Relaxed crystal structures

LaScSe3 (Pnma), relaxed in HSE06+D3:
{"group": "Pnma", "cell": {"a": 8.23, "b": 4.049, "c": 13.9}, "sites": [["La", "4c", 0.0875, 0.25, 0.1724], ["Sc", "4c", 0.3418, 0.25, 0.9457], ["Se", "4c", 0.1895, 0.25, 0.7826], ["Se", "4c", 0.3442, 0.25, 0.5114], ["Se", "4c", 0.4739, 0.25, 0.1167]]}

LaScSe3 (Pnma), relaxed in HSEsol:
{"group": "Pnma", "cell": {"a": 8.312, "b": 4.076, "c": 13.978}, "sites": [["La", "4c", 0.0867, 0.25, 0.1726], ["Sc", "4c", 0.3412, 0.25, 0.9462], ["Se", "4c", 0.19, 0.25, 0.7832], ["Se", "4c", 0.3442, 0.25, 0.5121], ["Se", "4c", 0.4757, 0.25, 0.1159]]}
